Relaxed structures: Im-3m Fe(110) on Pnma HfSi(001)

9 cells of Fe(110) on 2 of HfSi(001), with [1-12] along [100]; the film is strained by +1.4% and −2.0% in the plane and +0.3% along its normal. The learned potential PET-MAD placed the film on the substrate, for up to three pairs of terminations. DFT then relaxed up to 6 Å on each side of the interface, with the rest of the substrate held and the rest of the film rigid, and the same atoms of each slab alone.

The interface (Fe54Hf20Si20), relaxed in r2SCAN+rVV10:
94
Lattice="0 6.8534 0 -7.5217 0 0 0 0 38.4" pbc="T T F"
Si -4.701 0.242 7.306
Si -0.941 0.242 7.306
Hf -6.584 2.042 7.413
Hf -2.823 2.042 7.413
Si -4.701 3.749 8.336
Si -0.94 3.749 8.336
Hf -6.583 5.686 8.552
Hf -2.822 5.686 8.552
Hf -4.702 1.23 9.893
Hf -0.941 1.23 9.893
Si -6.582 3.162 9.913
Si -2.821 3.162 9.913
Hf -4.701 4.644 11.143
Hf -0.94 4.644 11.143
Si -6.582 6.571 11.105
Si -2.821 6.571 11.105
Si -4.701 0.294 12.537
Si -0.94 0.294 12.537
Hf -6.581 2.225 12.465
Hf -2.821 2.225 12.465
Si -4.701 3.721 13.693
Si -0.94 3.721 13.693
Hf -6.581 5.652 13.765
Hf -2.821 5.652 13.765
Hf -4.694 1.187 15.08
Hf -0.943 1.195 15.073
Si -6.577 3.11 15.184
Si -2.823 3.104 15.218
Si -6.582 6.582 16.271
Si -2.821 6.584 16.291
Hf -4.702 4.607 16.423
Hf -0.94 4.626 16.378
Hf -6.505 2.176 17.741
Si -4.695 0.238 17.844
Si -0.946 0.364 17.82
Hf -2.903 2.199 17.846
Hf -2.721 5.517 18.824
Hf -6.678 5.56 18.776
Si -0.878 3.578 18.932
Si -4.784 3.763 19.083
Fe -5.147 0.477 20.569
Fe -0.202 0.573 20.599
Fe -6.801 2.88 20.681
Fe -2.672 0.477 20.925
Fe -1.855 2.797 20.869
Fe -4.248 2.679 21
Fe -0.949 5.092 20.951
Fe -3.504 5.007 21.115
Fe -5.883 5.053 21.084
Fe -5.972 1.637 22.795
Fe -0.932 1.627 22.845
Fe -3.444 1.638 22.945
Fe -0.098 3.907 22.89
Fe -1.794 6.215 22.938
Fe -6.829 6.253 22.89
Fe -4.32 6.253 22.942
Fe -5.12 3.904 23.006
Fe -2.592 3.906 22.996
Fe -5.145 0.52 24.92
Fe -2.621 0.497 24.943
Fe -0.119 0.506 24.909
Fe -6.782 2.784 24.903
Fe -1.755 2.773 24.938
Fe -5.971 5.091 24.942
Fe -0.941 5.071 24.933
Fe -4.273 2.78 24.961
Fe -3.458 5.073 24.954
Fe -5.961 1.646 26.947
Fe -3.453 1.646 26.947
Fe -0.946 1.646 26.947
Fe -5.125 3.93 26.947
Fe -2.618 3.93 26.947
Fe -0.11 3.93 26.947
Fe -6.796 6.215 26.947
Fe -4.289 6.215 26.947
Fe -1.782 6.215 26.947
Fe -5.125 0.504 28.972
Fe -2.618 0.504 28.972
Fe -0.11 0.504 28.972
Fe -6.796 2.788 28.972
Fe -4.289 2.788 28.972
Fe -1.782 2.788 28.972
Fe -5.961 5.073 28.972
Fe -3.453 5.073 28.972
Fe -0.946 5.073 28.972
Fe -5.961 1.646 30.997
Fe -3.453 1.646 30.997
Fe -0.946 1.646 30.997
Fe -5.125 3.93 30.997
Fe -2.618 3.93 30.997
Fe -0.11 3.93 30.997
Fe -6.796 6.215 30.997
Fe -4.289 6.215 30.997
Fe -1.782 6.215 30.997

The strained slab of Im-3m Fe(110) alone (Fe54), relaxed in r2SCAN+rVV10:
54
Lattice="0 6.8534 0 -7.5217 0 0 0 0 24" pbc="T T F"
Fe -5.39 0.28 6.965
Fe -2.883 0.28 6.965
Fe -0.375 0.28 6.965
Fe -7.061 2.564 6.965
Fe -4.554 2.564 6.965
Fe -2.047 2.564 6.965
Fe -6.225 4.848 6.965
Fe -3.718 4.848 6.965
Fe -1.211 4.848 6.965
Fe -6.225 1.422 8.967
Fe -3.718 1.422 8.967
Fe -1.211 1.422 8.967
Fe -5.39 3.706 8.967
Fe -2.882 3.706 8.967
Fe -0.375 3.706 8.967
Fe -7.061 5.991 8.967
Fe -4.554 5.991 8.967
Fe -2.047 5.991 8.967
Fe -5.39 0.28 10.991
Fe -2.883 0.28 10.991
Fe -0.375 0.28 10.991
Fe -7.061 2.564 10.991
Fe -4.554 2.564 10.991
Fe -2.047 2.564 10.991
Fe -6.225 4.849 10.991
Fe -3.718 4.849 10.991
Fe -1.211 4.849 10.991
Fe -6.225 1.422 13.013
Fe -3.718 1.422 13.013
Fe -1.211 1.422 13.013
Fe -5.39 3.706 13.013
Fe -2.883 3.706 13.013
Fe -0.375 3.706 13.013
Fe -7.061 5.991 13.013
Fe -4.554 5.991 13.013
Fe -2.047 5.991 13.013
Fe -5.39 0.28 15.038
Fe -2.883 0.28 15.038
Fe -0.375 0.28 15.038
Fe -7.061 2.564 15.038
Fe -4.554 2.564 15.038
Fe -2.047 2.564 15.038
Fe -6.225 4.849 15.038
Fe -3.718 4.849 15.038
Fe -1.211 4.849 15.038
Fe -6.225 1.422 17.063
Fe -3.718 1.422 17.063
Fe -1.211 1.422 17.063
Fe -5.39 3.706 17.063
Fe -2.883 3.706 17.063
Fe -0.375 3.706 17.063
Fe -7.061 5.991 17.063
Fe -4.554 5.991 17.063
Fe -2.047 5.991 17.063
